Relaxed crystal structures

Sc2WOs3 (P63/mmc), relaxed in r2SCAN:
{"group": "P6_3/mmc", "cell": {"a": 5.335, "c": 8.258}, "sites": [["Sc", "4f", "1/3", "2/3", 0.0652], ["W", "2a", 0, 0, 0], ["Os", "6h", 0.8257, 0.6514, 0.25]]}

WBe2 (P63/mmc), relaxed in r2SCAN:
{"group": "P6_3/mmc", "cell": {"a": 4.439, "c": 7.31}, "sites": [["W", "4f", "1/3", "2/3", 0.0627], ["Be", "2a", 0, 0, 0], ["Be", "6h", 0.8298, 0.6596, 0.25]]}

W2OsBe3 (P63/mmc), relaxed in r2SCAN:
{"group": "P6_3/mmc", "cell": {"a": 4.59, "c": 7.682}, "sites": [["W", "4f", "1/3", "2/3", 0.0731], ["Os", "2a", 0, 0, 0], ["Be", "6h", 0.8304, 0.6608, 0.25]]}

WFe2 (P63/mmc), relaxed in PBE:
{"group": "P6_3/mmc", "cell": {"a": 4.669, "c": 7.778}, "sites": [["W", "4f", "1/3", "2/3", 0.0692], ["Fe", "2a", 0, 0, 0], ["Fe", "6h", 0.8295, 0.659, 0.25]]}

Ta2WOs3 (P63/mmc), relaxed in r2SCAN:
{"group": "P6_3/mmc", "cell": {"a": 5.235, "c": 8.152}, "sites": [["Ta", "4f", "1/3", "2/3", 0.0647], ["W", "2a", 0, 0, 0], ["Os", "6h", 0.8259, 0.6518, 0.25]]}

W2Os3Be (P63/mmc), relaxed in r2SCAN:
{"group": "P6_3/mmc", "cell": {"a": 5.128, "c": 7.374}, "sites": [["W", "4f", "1/3", "2/3", 0.0568], ["Be", "2a", 0, 0, 0], ["Os", "6h", 0.8342, 0.6684, 0.25]]}

W2Co3Si (P63/mmc), relaxed in r2SCAN:
{"group": "P6_3/mmc", "cell": {"a": 4.715, "c": 7.369}, "sites": [["W", "4f", "1/3", "2/3", 0.0642], ["Si", "2a", 0, 0, 0], ["Co", "6h", 0.8294, 0.6588, 0.25]]}

WBe2 (P63/mmc), relaxed in PBE:
{"group": "P6_3/mmc", "cell": {"a": 4.452, "c": 7.333}, "sites": [["W", "4f", "1/3", "2/3", 0.0627], ["Be", "2a", 0, 0, 0], ["Be", "6h", 0.8299, 0.6598, 0.25]]}
